Relaxed structures: Sr2CN2F2

A uniaxial stress strained Sr2CN2F2 along [1-100]. Positive strain is tensile. Indices refer to the conventional cell of the ordered crystal (P-3m1). The atoms and the rest of the lattice relaxed, so that the only stress is the imposed one.

Sr2CN2F2 (P-3m1), relaxed in optPBE-vdW (VASP):
{"group": "P-3m1", "cell": {"a": 4.062, "c": 8.463}, "sites": [["C", "1a", 0, 0, 0], ["F", "2d", "1/3", "2/3", 0.5965], ["N", "2c", 0, 0, 0.1466], ["Sr", "2d", "1/3", "2/3", 0.2951]]}

Sr2CN2F2 (P-3m1), relaxed in WC (Quantum ESPRESSO):
{"group": "P-3m1", "cell": {"a": 4.011, "c": 8.318}, "sites": [["C", "1a", 0, 0, 0], ["F", "2d", "1/3", "2/3", 0.5964], ["N", "2c", 0, 0, 0.1489], ["Sr", "2d", "1/3", "2/3", 0.2968]]}

Sr2CN2F2 (P-3m1), relaxed in HISS (our DFT code):
{"group": "P-3m1", "cell": {"a": 4.028, "c": 8.333}, "sites": [["C", "1a", 0, 0, 0], ["F", "2d", "1/3", "2/3", 0.5969], ["N", "2c", 0, 0, 0.146], ["Sr", "2d", "1/3", "2/3", 0.2959]]}

Sr2CN2F2 (P-3m1), relaxed in optB88-vdW (SIESTA):
{"group": "P-3m1", "cell": {"a": 4.032, "c": 8.381}, "sites": [["C", "1a", 0, 0, 0], ["F", "2d", "1/3", "2/3", 0.5957], ["N", "2c", 0, 0, 0.1505], ["Sr", "2d", "1/3", "2/3", 0.2963]]}

Sr2CN2F2 (P-3m1), -1% uniaxial strain along [1-100], relaxed in HSE06 (our DFT code):
{"group": "C2/m", "cell": {"a": 6.934, "b": 4.056, "c": 8.384, "beta": 90.16}, "sites": [["C", "2a", 0, 0, 0], ["F", "4i", 0.1682, 0.5, 0.5968], ["N", "4i", 0.0006, 0, 0.8538], ["Sr", "4i", 0.1658, 0.5, 0.2957]]}

Sr2CN2F2 (P-3m1), -1% uniaxial strain along [1-100], relaxed in PBEsol (our DFT code):
{"group": "C2/m", "cell": {"a": 6.87, "b": 4.018, "c": 8.336, "beta": 90.16}, "sites": [["C", "2a", 0, 0, 0], ["F", "4i", 0.1683, 0.5, 0.5962], ["N", "4i", 0.0004, 0, 0.8517], ["Sr", "4i", 0.1659, 0.5, 0.2966]]}

Sr2CN2F2 (P-3m1), -1% uniaxial strain along [1-100], relaxed in r2SCAN (our DFT code):
{"group": "C2/m", "cell": {"a": 6.915, "b": 4.045, "c": 8.379, "beta": 90.15}, "sites": [["C", "2a", 0, 0, 0], ["F", "4i", 0.1683, 0.5, 0.596], ["N", "4i", 0.0003, 0, 0.8532], ["Sr", "4i", 0.166, 0.5, 0.2963]]}

Sr2CN2F2 (P-3m1), -1% uniaxial strain along [1-100], relaxed in optPBE-vdW (VASP):
{"group": "C2/m", "cell": {"a": 6.965, "b": 4.074, "c": 8.487, "beta": 90.25}, "sites": [["C", "2a", 0, 0, 0], ["F", "4i", 0.1685, 0.5, 0.5962], ["N", "4i", 0.0012, 0, 0.8539], ["Sr", "4i", 0.1655, 0.5, 0.295]]}

Sr2CN2F2 (P-3m1), -1% uniaxial strain along [1-100], relaxed in WC (Quantum ESPRESSO):
{"group": "C2/m", "cell": {"a": 6.877, "b": 4.023, "c": 8.342, "beta": 90.24}, "sites": [["C", "2a", 0, 0, 0], ["F", "4i", 0.1685, 0.5, 0.5962], ["N", "4i", 0.0011, 0, 0.8515], ["Sr", "4i", 0.1655, 0.5, 0.2968]]}

Sr2CN2F2 (P-3m1), -1% uniaxial strain along [1-100], relaxed in HISS (our DFT code):
{"group": "C2/m", "cell": {"a": 6.907, "b": 4.04, "c": 8.356, "beta": 90.18}, "sites": [["C", "2a", 0, 0, 0], ["F", "4i", 0.1683, 0.5, 0.5967], ["N", "4i", 0.0007, 0, 0.8544], ["Sr", "4i", 0.1658, 0.5, 0.2958]]}

Sr2CN2F2 (P-3m1), -1% uniaxial strain along [1-100], relaxed in optB88-vdW (SIESTA):
{"group": "C2/m", "cell": {"a": 6.915, "b": 4.045, "c": 8.405, "beta": 90.49}, "sites": [["C", "2a", 0, 0, 0], ["F", "4i", 0.169, 0.5, 0.5953], ["N", "4i", 0.0029, 0, 0.85], ["Sr", "4i", 0.1645, 0.5, 0.2963]]}

Sr2CN2F2 (P-3m1), -0.5% uniaxial strain along [1-100], relaxed in HSE06 (our DFT code):
{"group": "C2/m", "cell": {"a": 6.969, "b": 4.05, "c": 8.372, "beta": 90.08}, "sites": [["C", "2a", 0, 0, 0], ["F", "4i", 0.1674, 0.5, 0.5969], ["N", "4i", 0.0003, 0, 0.8536], ["Sr", "4i", 0.1663, 0.5, 0.2957]]}

Sr2CN2F2 (P-3m1), -0.5% uniaxial strain along [1-100], relaxed in PBEsol (our DFT code):
{"group": "C2/m", "cell": {"a": 6.904, "b": 4.012, "c": 8.323, "beta": 90.08}, "sites": [["C", "2a", 0, 0, 0], ["F", "4i", 0.1675, 0.5, 0.5963], ["N", "4i", 0.0002, 0, 0.8515], ["Sr", "4i", 0.1663, 0.5, 0.2966]]}

Sr2CN2F2 (P-3m1), -0.5% uniaxial strain along [1-100], relaxed in r2SCAN (our DFT code):
{"group": "C2/m", "cell": {"a": 6.95, "b": 4.039, "c": 8.367, "beta": 90.08}, "sites": [["C", "2a", 0, 0, 0], ["F", "4i", 0.1675, 0.5, 0.5961], ["N", "4i", 0.0002, 0, 0.853], ["Sr", "4i", 0.1663, 0.5, 0.2963]]}

Sr2CN2F2 (P-3m1), -0.5% uniaxial strain along [1-100], relaxed in optPBE-vdW (VASP):
{"group": "C2/m", "cell": {"a": 7.0, "b": 4.068, "c": 8.475, "beta": 90.12}, "sites": [["C", "2a", 0, 0, 0], ["F", "4i", 0.1676, 0.5, 0.5963], ["N", "4i", 0.0006, 0, 0.8536], ["Sr", "4i", 0.1661, 0.5, 0.2951]]}

Sr2CN2F2 (P-3m1), -0.5% uniaxial strain along [1-100], relaxed in WC (Quantum ESPRESSO):
{"group": "C2/m", "cell": {"a": 6.912, "b": 4.017, "c": 8.33, "beta": 90.11}, "sites": [["C", "2a", 0, 0, 0], ["F", "4i", 0.1675, 0.5, 0.5963], ["N", "4i", 0.0005, 0, 0.8513], ["Sr", "4i", 0.1662, 0.5, 0.2968]]}

Sr2CN2F2 (P-3m1), -0.5% uniaxial strain along [1-100], relaxed in HISS (our DFT code):
{"group": "C2/m", "cell": {"a": 6.942, "b": 4.034, "c": 8.344, "beta": 90.09}, "sites": [["C", "2a", 0, 0, 0], ["F", "4i", 0.1675, 0.5, 0.5968], ["N", "4i", 0.0004, 0, 0.8542], ["Sr", "4i", 0.1662, 0.5, 0.2958]]}

Sr2CN2F2 (P-3m1), -0.5% uniaxial strain along [1-100], relaxed in optB88-vdW (SIESTA):
{"group": "C2/m", "cell": {"a": 6.949, "b": 4.039, "c": 8.393, "beta": 90.23}, "sites": [["C", "2a", 0, 0, 0], ["F", "4i", 0.1678, 0.5, 0.5955], ["N", "4i", 0.0013, 0, 0.8497], ["Sr", "4i", 0.1657, 0.5, 0.2963]]}

Sr2CN2F2 (P-3m1), +0.5% uniaxial strain along [1-100], relaxed in HSE06 (our DFT code):
{"group": "C2/m", "cell": {"a": 7.039, "b": 4.038, "c": 8.349, "beta": 90.08}, "sites": [["C", "2a", 0, 0, 0], ["F", "4i", 0.1659, 0.5, 0.4029], ["N", "4i", 0.0004, 0, 0.8532], ["Sr", "4i", 0.1671, 0.5, 0.7042]]}

Sr2CN2F2 (P-3m1), +0.5% uniaxial strain along [1-100], relaxed in PBEsol (our DFT code):
{"group": "C2/m", "cell": {"a": 6.974, "b": 4.001, "c": 8.299, "beta": 90.08}, "sites": [["C", "2a", 0, 0, 0], ["F", "4i", 0.1659, 0.5, 0.4034], ["N", "4i", 0.0002, 0, 0.8511], ["Sr", "4i", 0.167, 0.5, 0.7033]]}

Sr2CN2F2 (P-3m1), +0.5% uniaxial strain along [1-100], relaxed in r2SCAN (our DFT code):
{"group": "C2/m", "cell": {"a": 7.02, "b": 4.027, "c": 8.343, "beta": 90.04}, "sites": [["C", "2a", 0, 0, 0], ["F", "4i", 0.166, 0.5, 0.4036], ["N", "4i", 0.0001, 0, 0.1475], ["Sr", "4i", 0.1669, 0.5, 0.7037]]}

Sr2CN2F2 (P-3m1), +0.5% uniaxial strain along [1-100], relaxed in optPBE-vdW (VASP):
{"group": "C2/m", "cell": {"a": 7.07, "b": 4.056, "c": 8.451, "beta": 90.12}, "sites": [["C", "2a", 0, 0, 0], ["F", "4i", 0.1658, 0.5, 0.4034], ["N", "4i", 0.0006, 0, 0.8532], ["Sr", "4i", 0.1672, 0.5, 0.7049]]}

Sr2CN2F2 (P-3m1), +0.5% uniaxial strain along [1-100], relaxed in WC (Quantum ESPRESSO):
{"group": "C2/m", "cell": {"a": 6.982, "b": 4.005, "c": 8.307, "beta": 90.15}, "sites": [["C", "2a", 0, 0, 0], ["F", "4i", 0.1657, 0.5, 0.4034], ["N", "4i", 0.0009, 0, 0.8509], ["Sr", "4i", 0.1674, 0.5, 0.7032]]}

Sr2CN2F2 (P-3m1), +0.5% uniaxial strain along [1-100], relaxed in HISS (our DFT code):
{"group": "C2/m", "cell": {"a": 7.012, "b": 4.022, "c": 8.321, "beta": 90.08}, "sites": [["C", "2a", 0, 0, 0], ["F", "4i", 0.1659, 0.5, 0.403], ["N", "4i", 0.0003, 0, 0.8538], ["Sr", "4i", 0.1671, 0.5, 0.7041]]}

Sr2CN2F2 (P-3m1), +0.5% uniaxial strain along [1-100], relaxed in optB88-vdW (SIESTA):
{"group": "C2/m", "cell": {"a": 7.019, "b": 4.026, "c": 8.369, "beta": 90.4}, "sites": [["C", "2a", 0, 0, 0], ["F", "4i", 0.1652, 0.5, 0.4042], ["N", "4i", 0.0028, 0, 0.8493], ["Sr", "4i", 0.1684, 0.5, 0.7037]]}

Sr2CN2F2 (P-3m1), +1% uniaxial strain along [1-100], relaxed in HSE06 (our DFT code):
{"group": "C2/m", "cell": {"a": 7.074, "b": 4.033, "c": 8.337, "beta": 90.15}, "sites": [["C", "2a", 0, 0, 0], ["F", "4i", 0.1652, 0.5, 0.4029], ["N", "4i", 0.0008, 0, 0.853], ["Sr", "4i", 0.1675, 0.5, 0.7042]]}

Sr2CN2F2 (P-3m1), +1% uniaxial strain along [1-100], relaxed in PBEsol (our DFT code):
{"group": "C2/m", "cell": {"a": 7.009, "b": 3.995, "c": 8.287, "beta": 90.15}, "sites": [["C", "2a", 0, 0, 0], ["F", "4i", 0.1652, 0.5, 0.4033], ["N", "4i", 0.0005, 0, 0.8508], ["Sr", "4i", 0.1674, 0.5, 0.7033]]}

Sr2CN2F2 (P-3m1), +1% uniaxial strain along [1-100], relaxed in r2SCAN (our DFT code):
{"group": "C2/m", "cell": {"a": 7.055, "b": 4.021, "c": 8.331, "beta": 90.09}, "sites": [["C", "2a", 0, 0, 0], ["F", "4i", 0.1653, 0.5, 0.4035], ["N", "4i", 0.0001, 0, 0.1477], ["Sr", "4i", 0.1671, 0.5, 0.7037]]}

Sr2CN2F2 (P-3m1), +1% uniaxial strain along [1-100], relaxed in optPBE-vdW (VASP):
{"group": "C2/m", "cell": {"a": 7.105, "b": 4.05, "c": 8.439, "beta": 90.25}, "sites": [["C", "2a", 0, 0, 0], ["F", "4i", 0.1649, 0.5, 0.4033], ["N", "4i", 0.0014, 0, 0.853], ["Sr", "4i", 0.1679, 0.5, 0.7049]]}

Sr2CN2F2 (P-3m1), +1% uniaxial strain along [1-100], relaxed in WC (Quantum ESPRESSO):
{"group": "C2/m", "cell": {"a": 7.016, "b": 4.0, "c": 8.295, "beta": 90.28}, "sites": [["C", "2a", 0, 0, 0], ["F", "4i", 0.1649, 0.5, 0.4033], ["N", "4i", 0.0016, 0, 0.8506], ["Sr", "4i", 0.168, 0.5, 0.7031]]}

Sr2CN2F2 (P-3m1), +1% uniaxial strain along [1-100], relaxed in HISS (our DFT code):
{"group": "C2/m", "cell": {"a": 7.047, "b": 4.017, "c": 8.31, "beta": 90.16}, "sites": [["C", "2a", 0, 0, 0], ["F", "4i", 0.1652, 0.5, 0.4029], ["N", "4i", 0.0007, 0, 0.8536], ["Sr", "4i", 0.1674, 0.5, 0.7041]]}

Sr2CN2F2 (P-3m1), +1% uniaxial strain along [1-100], relaxed in optB88-vdW (SIESTA):
{"group": "C2/m", "cell": {"a": 7.054, "b": 4.02, "c": 8.355, "beta": 90.69}, "sites": [["C", "2a", 0, 0, 0], ["F", "4i", 0.164, 0.5, 0.404], ["N", "4i", 0.0047, 0, 0.8491], ["Sr", "4i", 0.1697, 0.5, 0.7037]]}

Sr2CN2F2 (P-3m1), +1% uniaxial strain along [1-100], other dimensions held, relaxed in HSE06 (our DFT code):
{"group": "C2/m", "cell": {"a": 7.074, "b": 4.044, "c": 8.361, "beta": 90.0}, "sites": [["C", "2a", 0, 0, 0], ["F", "4i", 0.1657, 0.5, 0.4029], ["N", "4i", 0.0001, 0, 0.1467], ["Sr", "4i", 0.167, 0.5, 0.7042]]}

Sr2CN2F2 (P-3m1), +1% uniaxial strain along [1-100], other dimensions held, relaxed in PBEsol (our DFT code):
{"group": "C2/m", "cell": {"a": 7.009, "b": 4.006, "c": 8.311, "beta": 90.0}, "sites": [["C", "2a", 0, 0, 0], ["F", "4i", 0.1657, 0.5, 0.4033], ["N", "4i", 0.0003, 0, 0.1488], ["Sr", "4i", 0.1669, 0.5, 0.7033]]}

Sr2CN2F2 (P-3m1), +1% uniaxial strain along [1-100], other dimensions held, relaxed in r2SCAN (our DFT code):
{"group": "C2/m", "cell": {"a": 7.055, "b": 4.033, "c": 8.355, "beta": 90.0}, "sites": [["C", "2a", 0, 0, 0], ["F", "4i", 0.1657, 0.5, 0.4035], ["N", "4i", 0.0004, 0, 0.1473], ["Sr", "4i", 0.1669, 0.5, 0.7037]]}

Sr2CN2F2 (P-3m1), +1% uniaxial strain along [1-100], other dimensions held, relaxed in optPBE-vdW (VASP):
{"group": "C2/m", "cell": {"a": 7.105, "b": 4.062, "c": 8.463, "beta": 90.0}, "sites": [["C", "2a", 0, 0, 0], ["F", "4i", 0.1656, 0.5, 0.4033], ["N", "4i", 0.0003, 0, 0.1467], ["Sr", "4i", 0.1669, 0.5, 0.7049]]}

Sr2CN2F2 (P-3m1), +1% uniaxial strain along [1-100], other dimensions held, relaxed in WC (Quantum ESPRESSO):
{"group": "C2/m", "cell": {"a": 7.016, "b": 4.011, "c": 8.319, "beta": 90.0}, "sites": [["C", "2a", 0, 0, 0], ["F", "4i", 0.1657, 0.5, 0.4033], ["N", "4i", 0.0003, 0, 0.149], ["Sr", "4i", 0.1669, 0.5, 0.7031]]}

Sr2CN2F2 (P-3m1), +1% uniaxial strain along [1-100], other dimensions held, relaxed in HISS (our DFT code):
{"group": "C2/m", "cell": {"a": 7.047, "b": 4.028, "c": 8.333, "beta": 90.0}, "sites": [["C", "2a", 0, 0, 0], ["F", "4i", 0.1657, 0.5, 0.4029], ["N", "4i", 0.0002, 0, 0.1461], ["Sr", "4i", 0.1669, 0.5, 0.7041]]}

Sr2CN2F2 (P-3m1), +1% uniaxial strain along [1-100], other dimensions held, relaxed in optB88-vdW (SIESTA):
{"group": "C2/m", "cell": {"a": 7.054, "b": 4.032, "c": 8.38, "beta": 90.0}, "sites": [["C", "2a", 0, 0, 0], ["F", "4i", 0.1656, 0.5, 0.404], ["N", "4i", 0.0005, 0, 0.1506], ["Sr", "4i", 0.1669, 0.5, 0.7036]]}
